Relaxed point defects in ZnAl2GeN4 (I-42m)

Each is one defect in a periodic cell, named by the atoms that it adds and removes. Nearby atoms may have rearranged, and its site needn't be the most stable one. Unless it was free, the lattice is the bulk crystal's, which may come from another functional.

Mn in place of one Zn atom (Al20Ge10MnN40Zn9, charge -1, atomic moments summing to 4 μB), relaxed in HSE06:
80
Lattice="-4.4616 0 8.7248 -8.9233 4.4616 0 -6.6925 -6.6925 -4.3624" pbc="T T T"
N -7.905 -5.431 -3.188
N -9.981 -3.403 -3.224
Al -11.141 -4.472 -2.184
Al -6.689 -4.449 -2.171
Al -13.367 -2.23 -2.174
Al -8.926 -2.234 -2.18
Al -11.154 0.021 -2.161
N -10.09 -5.669 -1.165
N -12.178 -3.277 -1.141
N -7.736 -3.265 -1.134
N -14.572 -1.19 -1.138
N -10.109 -1.19 -1.146
N -5.652 -1.192 -1.148
N -12.172 1.214 -1.112
N -7.729 1.187 -1.148
Zn -8.924 -4.477 -0.009
Ge -15.617 -2.232 0.015
Ge -11.145 -2.234 0.004
Ge -6.688 -2.229 0.007
Zn -13.369 0.015 -0.008
Zn -8.918 -0.009 -0.002
Zn -4.46 -0.008 -0.006
Ge -6.671 2.226 0
Ge -11.081 2.301 0.048
Mn -9.024 4.359 0.084
N -14.564 -3.279 1.147
N -10.103 -3.277 1.147
N -5.657 -3.286 1.149
N -12.204 -1.2 1.141
N -10.11 1.129 1.145
N -5.632 1.174 1.14
N -16.66 -1.186 1.156
N -7.73 -1.19 1.152
N -3.327 -1.193 1.15
N -7.66 3.247 1.172
Al -2.179 -0.045 2.127
Al -8.967 2.281 2.122
Al -11.15 -4.471 2.188
Al -17.856 -2.23 2.189
Al -13.385 -2.237 2.175
Al -8.921 -2.234 2.185
Al -4.479 -2.234 2.184
Al -15.623 -0.002 2.187
Al -11.16 -0.018 2.176
Al -6.696 0.01 2.184
N -9.965 -5.504 3.22
N -16.796 -3.422 3.207
N -12.339 -3.413 3.213
N -7.879 -3.418 3.228
N -14.429 -1.051 3.212
N -9.974 -1.055 3.22
N -5.516 -1.044 3.227
N -12.347 1.034 3.215
N -7.903 1.06 3.195
N -9.967 3.414 3.265
Ge -8.93 0.008 4.342
Ge -4.451 0.003 4.349
Zn -6.7 2.232 4.338
Ge -8.933 -4.468 4.366
Ge -13.389 -4.445 4.361
Zn -15.63 -2.223 4.365
Zn -11.146 -2.243 4.371
Zn -6.693 -2.23 4.376
Ge -13.386 -0.014 4.357
Zn -11.155 2.227 4.366
N -9.952 -3.413 5.522
N -12.341 -1.052 5.505
N -16.797 -1.028 5.517
N -7.895 -1.033 5.49
N -14.42 1.026 5.497
N -9.968 1.035 5.507
N -5.498 1.057 5.486
N -12.337 3.42 5.498
Al -11.153 -0.006 6.542
Al -6.692 0.008 6.508
Al -13.379 2.226 6.518
Al -8.921 2.227 6.535
Al -8.899 -2.228 6.56
N -5.679 -1.217 7.466
N -7.728 1.19 7.573
